Relaxed structures: amorphous Si0.8Zn0.2O1.8 on GaN

The learned potential PET-MAD made the insulator by melting and quenching. DFT then relaxed each cell, the stacks only partly.

A periodic stack with two interfaces, and hydrogen caps where the channel is cut (Ga120H18N120O90Si36Zn9), relaxed in r2SCAN:
393
Lattice="9.5674 5.5237 0 -9.5674 5.5237 0 0 0 48.7858" pbc="T T T"
Ga 3.175 5.516 0.02
Ga 1.545 8.22 0.003
Ga 1.501 2.834 0.142
Ga -3.185 5.523 0.065
Ga -1.56 8.309 0.093
Ga -6.435 5.52 0.283
N -3.233 1.87 0.538
N -0.06 1.858 0.577
N 3.13 1.867 0.585
N -4.834 4.605 0.648
N 4.778 4.591 0.641
N 1.51 10.124 0.576
N -1.632 4.54 0.66
N 1.586 4.624 0.71
N 7.931 4.639 0.711
N -0.002 7.255 0.654
N -3.18 7.376 0.652
N 3.195 7.359 0.657
Ga -3.19 1.85 2.518
Ga -0.028 1.843 2.553
Ga 3.189 1.864 2.613
Ga -4.773 4.588 2.615
Ga -1.589 4.584 2.578
Ga 1.592 4.62 2.626
Ga 4.79 4.608 2.575
Ga 7.963 4.615 2.609
Ga 0.001 7.339 2.586
Ga -3.183 7.37 2.588
Ga 3.2 7.363 2.58
Ga 1.559 10.118 2.589
N 0 0 3.237
N -4.784 2.762 3.237
N -1.595 2.762 3.237
N 1.595 2.762 3.237
N 4.784 2.762 3.237
N -6.378 5.524 3.237
N -3.189 5.524 3.237
N 0 5.524 3.237
N 3.189 5.524 3.237
N 6.378 5.524 3.237
N -1.595 8.286 3.237
N 1.595 8.286 3.237
Ga 0 0 5.194
Ga -4.784 2.762 5.194
Ga -1.595 2.762 5.194
Ga 1.595 2.762 5.194
Ga 4.784 2.762 5.194
Ga -6.378 5.524 5.194
Ga -3.189 5.524 5.194
Ga 0 5.524 5.194
Ga 3.189 5.524 5.194
Ga 6.378 5.524 5.194
Ga -1.595 8.286 5.194
Ga 1.595 8.286 5.194
N -3.189 1.841 5.835
N 0 1.841 5.835
N 3.189 1.841 5.835
N -7.973 4.603 5.835
N -4.784 4.603 5.835
N -1.595 4.603 5.835
N 1.595 4.603 5.835
N 4.784 4.603 5.835
N 7.973 4.603 5.835
N -3.189 7.365 5.835
N 0 7.365 5.835
N 3.189 7.365 5.835
Ga -3.189 1.841 7.792
Ga 0 1.841 7.792
Ga 3.189 1.841 7.792
Ga -7.973 4.603 7.792
Ga -4.784 4.603 7.792
Ga -1.595 4.603 7.792
Ga 1.595 4.603 7.792
Ga 4.784 4.603 7.792
Ga 7.973 4.603 7.792
Ga -3.189 7.365 7.792
Ga 0 7.365 7.792
Ga 3.189 7.365 7.792
N 0 0 8.432
N -4.784 2.762 8.432
N -1.595 2.762 8.432
N 1.595 2.762 8.432
N 4.784 2.762 8.432
N -6.378 5.524 8.432
N -3.189 5.524 8.432
N 0 5.524 8.432
N 3.189 5.524 8.432
N 6.378 5.524 8.432
N -1.595 8.286 8.432
N 1.595 8.286 8.432
Ga 0 0 10.389
Ga -4.784 2.762 10.389
Ga -1.595 2.762 10.389
Ga 1.595 2.762 10.389
Ga 4.784 2.762 10.389
Ga -6.378 5.524 10.389
Ga -3.189 5.524 10.389
Ga 0 5.524 10.389
Ga 3.189 5.524 10.389
Ga 6.378 5.524 10.389
Ga -1.595 8.286 10.389
Ga 1.595 8.286 10.389
N -3.189 1.841 11.029
N 0 1.841 11.029
N 3.189 1.841 11.029
N -7.973 4.603 11.029
N -4.784 4.603 11.029
N -1.595 4.603 11.029
N 1.595 4.603 11.029
N 4.784 4.603 11.029
N 7.973 4.603 11.029
N -3.189 7.365 11.029
N 0 7.365 11.029
N 3.189 7.365 11.029
H -3.189 1.841 12.049
H 0 1.841 12.049
H 3.189 1.841 12.049
H -7.973 4.603 12.049
H -1.595 4.603 12.049
H 4.784 4.603 12.049
H -3.189 7.365 12.049
H 0 7.365 12.049
H 3.189 7.365 12.049
H -3.189 1.841 16.009
H 0 1.841 16.009
H 3.189 1.841 16.009
H -7.973 4.603 16.009
H -1.595 4.603 16.009
H 4.784 4.603 16.009
H -3.189 7.365 16.009
H 0 7.365 16.009
H 3.189 7.365 16.009
N -3.189 1.841 17.029
N 0 1.841 17.029
N 3.189 1.841 17.029
N -7.973 4.603 17.029
N -4.784 4.603 17.029
N -1.595 4.603 17.029
N 1.595 4.603 17.029
N 4.784 4.603 17.029
N 7.973 4.603 17.029
N -3.189 7.365 17.029
N 0 7.365 17.029
N 3.189 7.365 17.029
Ga 0 0 17.669
Ga -4.784 2.762 17.669
Ga -1.595 2.762 17.669
Ga 1.595 2.762 17.669
Ga 4.784 2.762 17.669
Ga -6.378 5.524 17.669
Ga -3.189 5.524 17.669
Ga 0 5.524 17.669
Ga 3.189 5.524 17.669
Ga 6.378 5.524 17.669
Ga -1.595 8.286 17.669
Ga 1.595 8.286 17.669
N 0 0 19.626
N -4.784 2.762 19.626
N -1.595 2.762 19.626
N 1.595 2.762 19.626
N 4.784 2.762 19.626
N -6.378 5.524 19.626
N -3.189 5.524 19.626
N 0 5.524 19.626
N 3.189 5.524 19.626
N 6.378 5.524 19.626
N -1.595 8.286 19.626
N 1.595 8.286 19.626
Ga -3.189 1.841 20.266
Ga 0 1.841 20.266
Ga 3.189 1.841 20.266
Ga -7.973 4.603 20.266
Ga -4.784 4.603 20.266
Ga -1.595 4.603 20.266
Ga 1.595 4.603 20.266
Ga 4.784 4.603 20.266
Ga 7.973 4.603 20.266
Ga -3.189 7.365 20.266
Ga 0 7.365 20.266
Ga 3.189 7.365 20.266
N -3.189 1.841 22.223
N 0 1.841 22.223
N 3.189 1.841 22.223
N -7.973 4.603 22.223
N -4.784 4.603 22.223
N -1.595 4.603 22.223
N 1.595 4.603 22.223
N 4.784 4.603 22.223
N 7.973 4.603 22.223
N -3.189 7.365 22.223
N 0 7.365 22.223
N 3.189 7.365 22.223
Ga 0 0 22.863
Ga -4.784 2.762 22.863
Ga -1.595 2.762 22.863
Ga 1.595 2.762 22.863
Ga 4.784 2.762 22.863
Ga -6.378 5.524 22.863
Ga -3.189 5.524 22.863
Ga 0 5.524 22.863
Ga 3.189 5.524 22.863
Ga 6.378 5.524 22.863
Ga -1.595 8.286 22.863
Ga 1.595 8.286 22.863
N 0 0 24.82
N -4.784 2.762 24.82
N -1.595 2.762 24.82
N 1.595 2.762 24.82
N 4.784 2.762 24.82
N -6.378 5.524 24.82
N -3.189 5.524 24.82
N 0 5.524 24.82
N 3.189 5.524 24.82
N 6.378 5.524 24.82
N -1.595 8.286 24.82
N 1.595 8.286 24.82
Ga -0.011 1.86 25.429
Ga -7.952 4.618 25.433
Ga -4.786 4.604 25.439
Ga 0 7.371 25.447
Ga -3.178 1.857 25.528
Ga -1.598 4.58 25.453
Ga 1.585 4.602 25.485
Ga 4.781 4.599 25.485
Ga -6.358 7.365 25.482
Ga -3.192 7.35 25.501
Ga 3.203 7.375 25.464
Ga -1.599 10.113 25.451
N 0.002 1.847 27.345
N -1.556 4.491 27.348
N -4.793 4.608 27.318
N -7.923 4.681 27.389
N -6.296 7.402 27.418
N 0.048 7.393 27.381
N 3.222 7.397 27.446
N -1.567 10.087 27.429
N -3.16 1.852 27.537
N 1.572 4.607 27.521
N 4.76 4.633 27.466
N -3.159 7.316 27.467
Ga 0.023 0.029 27.789
Ga 1.631 2.69 28.042
Ga -0.09 5.534 28.016
Ga 3.156 5.571 27.984
Ga 1.602 8.36 27.98
Ga -4.734 2.845 28.094
Ga -3.105 5.416 28.066
Ga 6.397 5.526 28.09
Ga -6.305 5.576 28.092
Ga -1.558 8.217 28.092
Ga -4.73 8.287 28.162
Ga -1.529 2.745 28.261
O -1.259 6.088 29.373
O -3.411 4.289 29.528
O 1.627 2.041 29.72
O -5.802 5.495 29.84
O 1.534 8.692 29.762
O 6.614 5.273 29.859
O -4.332 8.526 29.931
O -0.966 2.444 29.978
O -1.677 8.443 30.102
O 4.155 8.419 30.098
O 2.474 6.317 30.285
Si -4.745 4.452 30.444
Si 6.467 3.833 30.561
O 0.761 4.294 30.568
Si 0.485 2.645 30.716
Si 2.628 7.961 30.671
Si -1.288 6.904 30.762
Si 1.337 5.584 31.314
O 0.153 6.707 31.457
O -2.54 6.577 31.674
O -4.4 4.706 31.969
O 6.537 4.016 32.144
O 0.719 2.072 32.206
O 2.52 8.204 32.225
O 2.061 5.214 32.663
Si -3.065 5.381 32.684
O -1.91 4.318 32.881
O 4.65 5.597 32.966
O 7.41 6.393 32.971
Zn -0.187 0.529 33.202
Si 6.243 5.266 33.177
O 0.841 10.019 33.184
Zn -2.479 2.715 33.633
Si 1.736 8.789 33.609
Si 3.28 5.185 33.75
Zn 2.081 2.123 33.864
O -3.627 6.158 33.961
O 0.86 7.535 34.218
O 3.26 3.673 34.323
O -4.162 2.494 34.351
O 6.36 4.713 34.673
O 2.945 9.061 34.659
O 0.496 1.568 34.839
O -6.041 6.734 34.943
O 2.894 6.176 34.962
Si -5.174 3.196 35.342
Si -4.59 6.124 35.261
Si 1.367 6.582 35.453
O 0.624 5.113 35.603
O -1.284 3.304 35.748
O -4.62 4.645 35.892
Zn 3.696 2.916 36.028
Si -0.459 1.883 36.088
Si 6.971 4.974 36.142
O -1.63 6.125 36.12
O 8.092 6.14 36.186
O -3.868 7.202 36.33
Si -0.775 4.766 36.361
O -1.99 9.019 36.462
O 4.247 7.793 36.681
Si -2.308 7.446 36.792
O 1.183 7.381 36.805
O 5.739 5.5 37.048
O 0.296 2.146 37.513
Si 4.558 6.499 37.561
O 3.509 2.558 37.776
O 3.262 5.51 37.75
O -0.704 4.46 37.972
O -1.726 7.422 38.333
Zn 0.811 7.793 38.474
Si 0.169 3.27 38.701
O 1.504 4.053 39.142
O 4.924 7.036 39.058
Si 4.094 2.456 39.235
Si 2.846 4.911 39.212
O -3.967 7.476 39.47
O 7.073 4.202 39.556
Si -2.489 8.13 39.613
O 4.051 4.003 39.843
O -0.364 2.54 40.055
O -6.414 7.045 40.128
O 0.856 8.487 40.088
O 2.728 6.181 40.208
Si 4.079 7.102 40.49
Zn 6.042 5.254 40.569
O 3.48 8.561 40.822
O -1.796 7.603 40.959
Si 1.933 9.01 41.134
O -7.702 5.097 41.172
Si -6.94 6.462 41.517
O 5.105 6.461 41.535
Si -0.107 2.337 41.669
O 1.458 1.997 42.021
O -1.006 1.048 42.208
O -0.595 3.765 42.331
O -5.656 6.099 42.487
O -3.003 4.88 42.624
Si -1.933 7.805 42.553
O 1.578 8.523 42.649
O -1.604 9.427 42.868
O -3.481 7.442 42.963
Si -1.438 4.91 43.129
O -1.022 6.511 43.092
Si -4.17 5.956 43.16
Si 8.581 5.382 43.345
O 0.564 10.701 43.781
Si 1.283 9.264 44.045
O 7.753 5.977 44.643
O 4.099 4.436 44.725
O -1.216 4.487 44.739
O -4.286 5.463 44.705
O 0.188 8.408 44.848
O 2.636 9.42 44.941
O 1.409 4.959 45.065
O 3.24 6.896 45.113
O -2.406 8.113 45.375
Si 2.995 5.307 45.455
Zn 5.617 3.966 45.701
Si -0.028 4.97 45.799
Zn -3.416 3.924 45.872
Si -0.894 7.971 45.938
Zn -3.751 6.776 46.008
Si 3.074 8.236 45.981
Si 7.755 6.335 46.235
O -0.485 6.436 46.364
O -2.168 2.39 46.67
O -5.08 3.079 46.797
O -0.393 0.496 46.933
O 6.529 5.421 46.893
O -4.707 8.127 46.952
O 3.075 5.151 47.071
O -3.051 5.34 47.087
O 1.906 8.101 47.055
O 0.032 4.161 47.239
O -0.821 8.823 47.302
Ga -1.627 2.791 48.528
Ga 4.796 2.774 48.721
Ga -0.048 5.405 48.731
Ga 9.455 5.504 48.661
Ga 4.716 8.297 48.68
Ga 6.348 5.511 48.767

A periodic stack with two interfaces, and hydrogen caps where the channel is cut (Ga120H18N120O90Si36Zn9), relaxed in r2SCAN:
393
Lattice="9.5674 5.5237 0 -9.5674 5.5237 0 0 0 49.0579" pbc="T T T"
Ga -4.748 2.775 0.035
Ga 1.59 2.751 0.022
Ga 1.678 8.105 0.049
Ga 0.005 0.018 0.106
Ga -1.527 8.308 0.127
Ga -3.149 5.545 0.273
N 4.71 4.644 0.541
N -6.341 7.321 0.528
N -3.147 1.851 0.579
N -1.557 4.612 0.593
N -4.786 4.655 0.609
N -0.006 7.315 0.644
N -3.171 7.401 0.64
N 1.591 10.017 0.632
N 0.017 1.845 0.734
N 1.607 4.587 0.675
N 7.962 4.624 0.681
N 3.312 7.414 0.806
Ga 4.764 4.617 2.535
Ga -6.374 7.364 2.548
Ga -3.178 1.841 2.558
Ga 0 1.849 2.623
Ga -4.799 4.602 2.611
Ga -1.564 4.594 2.574
Ga 1.593 4.605 2.587
Ga 7.97 4.616 2.613
Ga 0.003 7.346 2.592
Ga -3.192 7.383 2.62
Ga 1.592 10.105 2.591
Ga 3.203 7.365 2.67
N 0 0 3.237
N -4.784 2.762 3.237
N -1.595 2.762 3.237
N 1.595 2.762 3.237
N 4.784 2.762 3.237
N -6.378 5.524 3.237
N -3.189 5.524 3.237
N 0 5.524 3.237
N 3.189 5.524 3.237
N 6.378 5.524 3.237
N -1.595 8.286 3.237
N 1.595 8.286 3.237
Ga 0 0 5.194
Ga -4.784 2.762 5.194
Ga -1.595 2.762 5.194
Ga 1.595 2.762 5.194
Ga 4.784 2.762 5.194
Ga -6.378 5.524 5.194
Ga -3.189 5.524 5.194
Ga 0 5.524 5.194
Ga 3.189 5.524 5.194
Ga 6.378 5.524 5.194
Ga -1.595 8.286 5.194
Ga 1.595 8.286 5.194
N -3.189 1.841 5.835
N 0 1.841 5.835
N 3.189 1.841 5.835
N -7.973 4.603 5.835
N -4.784 4.603 5.835
N -1.595 4.603 5.835
N 1.595 4.603 5.835
N 4.784 4.603 5.835
N 7.973 4.603 5.835
N -3.189 7.365 5.835
N 0 7.365 5.835
N 3.189 7.365 5.835
Ga -3.189 1.841 7.791
Ga 0 1.841 7.791
Ga 3.189 1.841 7.791
Ga -7.973 4.603 7.791
Ga -4.784 4.603 7.791
Ga -1.595 4.603 7.791
Ga 1.595 4.603 7.791
Ga 4.784 4.603 7.791
Ga 7.973 4.603 7.791
Ga -3.189 7.365 7.791
Ga 0 7.365 7.791
Ga 3.189 7.365 7.791
N 0 0 8.432
N -4.784 2.762 8.432
N -1.595 2.762 8.432
N 1.595 2.762 8.432
N 4.784 2.762 8.432
N -6.378 5.524 8.432
N -3.189 5.524 8.432
N 0 5.524 8.432
N 3.189 5.524 8.432
N 6.378 5.524 8.432
N -1.595 8.286 8.432
N 1.595 8.286 8.432
Ga 0 0 10.389
Ga -4.784 2.762 10.389
Ga -1.595 2.762 10.389
Ga 1.595 2.762 10.389
Ga 4.784 2.762 10.389
Ga -6.378 5.524 10.389
Ga -3.189 5.524 10.389
Ga 0 5.524 10.389
Ga 3.189 5.524 10.389
Ga 6.378 5.524 10.389
Ga -1.595 8.286 10.389
Ga 1.595 8.286 10.389
N -3.189 1.841 11.029
N 0 1.841 11.029
N 3.189 1.841 11.029
N -7.973 4.603 11.029
N -4.784 4.603 11.029
N -1.595 4.603 11.029
N 1.595 4.603 11.029
N 4.784 4.603 11.029
N 7.973 4.603 11.029
N -3.189 7.365 11.029
N 0 7.365 11.029
N 3.189 7.365 11.029
H -3.189 1.841 12.049
H 0 1.841 12.049
H 3.189 1.841 12.049
H -7.973 4.603 12.049
H -1.595 4.603 12.049
H 4.784 4.603 12.049
H -3.189 7.365 12.049
H 0 7.365 12.049
H 3.189 7.365 12.049
H -3.189 1.841 16.009
H 0 1.841 16.009
H 3.189 1.841 16.009
H -7.973 4.603 16.009
H -1.595 4.603 16.009
H 4.784 4.603 16.009
H -3.189 7.365 16.009
H 0 7.365 16.009
H 3.189 7.365 16.009
N -3.189 1.841 17.029
N 0 1.841 17.029
N 3.189 1.841 17.029
N -7.973 4.603 17.029
N -4.784 4.603 17.029
N -1.595 4.603 17.029
N 1.595 4.603 17.029
N 4.784 4.603 17.029
N 7.973 4.603 17.029
N -3.189 7.365 17.029
N 0 7.365 17.029
N 3.189 7.365 17.029
Ga 0 0 17.669
Ga -4.784 2.762 17.669
Ga -1.595 2.762 17.669
Ga 1.595 2.762 17.669
Ga 4.784 2.762 17.669
Ga -6.378 5.524 17.669
Ga -3.189 5.524 17.669
Ga 0 5.524 17.669
Ga 3.189 5.524 17.669
Ga 6.378 5.524 17.669
Ga -1.595 8.286 17.669
Ga 1.595 8.286 17.669
N 0 0 19.626
N -4.784 2.762 19.626
N -1.595 2.762 19.626
N 1.595 2.762 19.626
N 4.784 2.762 19.626
N -6.378 5.524 19.626
N -3.189 5.524 19.626
N 0 5.524 19.626
N 3.189 5.524 19.626
N 6.378 5.524 19.626
N -1.595 8.286 19.626
N 1.595 8.286 19.626
Ga -3.189 1.841 20.266
Ga 0 1.841 20.266
Ga 3.189 1.841 20.266
Ga -7.973 4.603 20.266
Ga -4.784 4.603 20.266
Ga -1.595 4.603 20.266
Ga 1.595 4.603 20.266
Ga 4.784 4.603 20.266
Ga 7.973 4.603 20.266
Ga -3.189 7.365 20.266
Ga 0 7.365 20.266
Ga 3.189 7.365 20.266
N -3.189 1.841 22.223
N 0 1.841 22.223
N 3.189 1.841 22.223
N -7.973 4.603 22.223
N -4.784 4.603 22.223
N -1.595 4.603 22.223
N 1.595 4.603 22.223
N 4.784 4.603 22.223
N 7.973 4.603 22.223
N -3.189 7.365 22.223
N 0 7.365 22.223
N 3.189 7.365 22.223
Ga 0 0 22.863
Ga -4.784 2.762 22.863
Ga -1.595 2.762 22.863
Ga 1.595 2.762 22.863
Ga 4.784 2.762 22.863
Ga -6.378 5.524 22.863
Ga -3.189 5.524 22.863
Ga 0 5.524 22.863
Ga 3.189 5.524 22.863
Ga 6.378 5.524 22.863
Ga -1.595 8.286 22.863
Ga 1.595 8.286 22.863
N 0 0 24.82
N -4.784 2.762 24.82
N -1.595 2.762 24.82
N 1.595 2.762 24.82
N 4.784 2.762 24.82
N -6.378 5.524 24.82
N -3.189 5.524 24.82
N 0 5.524 24.82
N 3.189 5.524 24.82
N 6.378 5.524 24.82
N -1.595 8.286 24.82
N 1.595 8.286 24.82
Ga -3.183 1.837 25.446
Ga -4.789 4.603 25.394
Ga 1.584 10.124 25.45
Ga 0.013 1.836 25.467
Ga -1.595 4.599 25.471
Ga 1.599 4.612 25.506
Ga 4.786 4.602 25.486
Ga 7.973 4.604 25.496
Ga -6.372 7.365 25.466
Ga -3.197 7.377 25.461
Ga -0.007 7.357 25.497
Ga 3.176 7.377 25.466
N -4.808 4.598 27.291
N 0.063 1.842 27.408
N -1.62 4.583 27.421
N 4.79 4.614 27.438
N -6.358 7.35 27.411
N -3.221 7.393 27.391
N 3.158 7.432 27.419
N 6.381 7.357 27.38
N 1.552 10.124 27.362
N 1.627 4.637 27.51
N 7.971 4.611 27.48
N -0.035 7.322 27.457
Ga -4.769 2.807 27.907
Ga -3.238 5.545 27.93
Ga -1.571 2.727 28.045
Ga 1.653 2.761 28.049
Ga -6.388 5.489 27.956
Ga 4.778 2.765 28.121
Ga -9.544 5.533 28.079
Ga -0.037 5.486 28.128
Ga 6.374 5.532 28.07
Ga 3.24 5.6 28.102
Ga -1.626 8.262 28.097
Ga 1.538 8.319 28.093
O -3.803 5.517 29.649
O -6.573 5.063 29.694
O -1.341 2.351 29.791
O 3.657 6.151 29.816
O -4.329 2.84 29.858
O 4.435 2.961 29.906
O -0.205 5.044 29.924
O -2.051 8.162 29.855
O 1.078 8.431 29.856
O 1.833 2.717 29.952
O 6.267 5.854 29.973
O 0.008 10.905 29.975
Si 4.971 6.754 30.472
Si -3.893 4.304 30.673
Zn 0.17 2.779 30.84
Si 0.627 9.615 30.833
Si 3.215 2.683 30.887
Zn 7.965 6.276 30.899
O -2.43 4.3 31.33
Si -1.022 5.132 31.302
Si -6.428 5.236 31.274
Si -1.722 8.061 31.409
O -6.339 6.788 31.669
O -5.06 4.497 31.778
O -0.628 9.205 31.787
O -7.775 4.555 31.891
O -1.115 6.618 31.851
O 5.017 7.002 32.033
O 2.997 3.725 32.113
O -0.886 1.722 32.449
O -0.202 4.171 32.393
O -3.014 8.243 32.36
O 2.531 7.124 33.152
Si -0.992 3.037 33.351
Si 4.062 6.782 33.37
Si 3.595 3.841 33.623
O 4.394 5.224 33.736
O -2.437 3.635 33.807
Si -3.45 7.788 33.849
O -5.02 8.096 33.957
O -3.135 6.195 34.091
Zn 1.627 8.477 34.115
O 4.754 7.676 34.523
O -0.26 2.986 34.803
O 2.454 3.836 34.776
Si -2.963 4.773 34.79
O -0.065 8.783 34.769
O -2.685 8.6 34.992
O -6.725 3.95 35.168
Si -5.39 3.251 35.583
O -4.167 4.347 35.717
Si -1.25 8.738 35.767
O -1.698 4.97 36.014
Si -0.471 3.623 36.256
Si 2.555 4.117 36.365
O 3.062 5.604 36.709
O 5.706 5.792 36.69
O -1.164 7.418 36.788
O -1.509 10.004 36.768
O 0.966 4.038 36.851
O 3.619 3.06 37.026
O 4.157 7.983 37.02
O -3.742 6.857 37.095
Si -2.212 6.3 37.171
O -1.214 2.634 37.262
Si 4.331 6.416 37.309
Si 6.778 4.986 37.602
Si -4.671 8.011 37.868
O 5.958 3.688 38.235
O -2.011 5.51 38.535
Si -1.706 2.115 38.732
O 7.39 6.096 38.666
O 4.488 6.171 38.899
O -5.36 7.274 39.143
O -2.889 3.148 39.188
O 1.174 5.578 39.392
O -0.478 2.359 39.8
Si -2.73 4.672 39.757
Zn 0.085 4.249 39.95
O -6.681 5.038 40.156
O -4.074 5.35 40.276
Si -5.487 6.156 40.318
Si 4.463 6.737 40.4
O 1.587 8.056 40.353
O 4.201 8.343 40.382
Si 1.603 6.422 40.686
Si 2.797 9.055 40.782
O -1.59 4.767 40.893
O 3.169 6.087 41.129
O 5.81 6.439 41.236
Zn -0.764 1.974 41.68
O -5.733 6.879 41.728
O 0.787 5.893 41.985
O 2.729 9.104 42.419
O -2.338 2.765 42.473
O 4.892 3.591 42.587
Zn -2.027 4.677 42.748
Si 6.184 7.07 42.721
O 0.444 1.441 42.895
Si 4.011 2.345 43.014
O 4.769 7.583 43.34
O -4.639 4.645 43.358
Zn 1.93 5.602 43.373
Si -5.662 3.403 43.497
O 2.549 2.789 43.579
Zn 6.203 4.325 43.554
O 6.933 5.974 43.593
Si 1.2 2.058 44.134
O -2.46 5.738 44.173
O -4.809 7.089 44.24
Si -4.02 5.702 44.446
O 2.697 5.599 44.945
O 0.304 3.14 45.008
O 3.277 8.988 45
O -7.91 6.359 45.138
O -2.297 9.057 45.184
O -0.243 7.11 45.295
O 0.441 9.583 45.633
Si -0.754 8.5 45.712
O -4.431 5.132 45.952
Zn 1.32 6.211 45.982
Si -5.581 4.052 46.316
Si -8.354 5.334 46.264
Si 0.112 3.4 46.613
Si -2.977 9.248 46.701
O -6.859 4.902 47.08
O -0.006 4.989 47.073
O -1.249 2.737 47.202
O 6.478 5.227 47.21
O -4.193 8.325 47.18
O -5.062 2.95 47.325
O 1.492 2.863 47.294
O -1.502 8.554 47.295
O 0.275 0.316 47.423
O 1.915 6.702 47.839
Ga 4.797 2.794 48.942
Ga 0.116 5.51 48.86
Ga -1.531 2.74 48.982
Ga -6.454 5.461 49.031
Ga 6.367 5.536 49.011
Ga 3.065 5.669 49.053
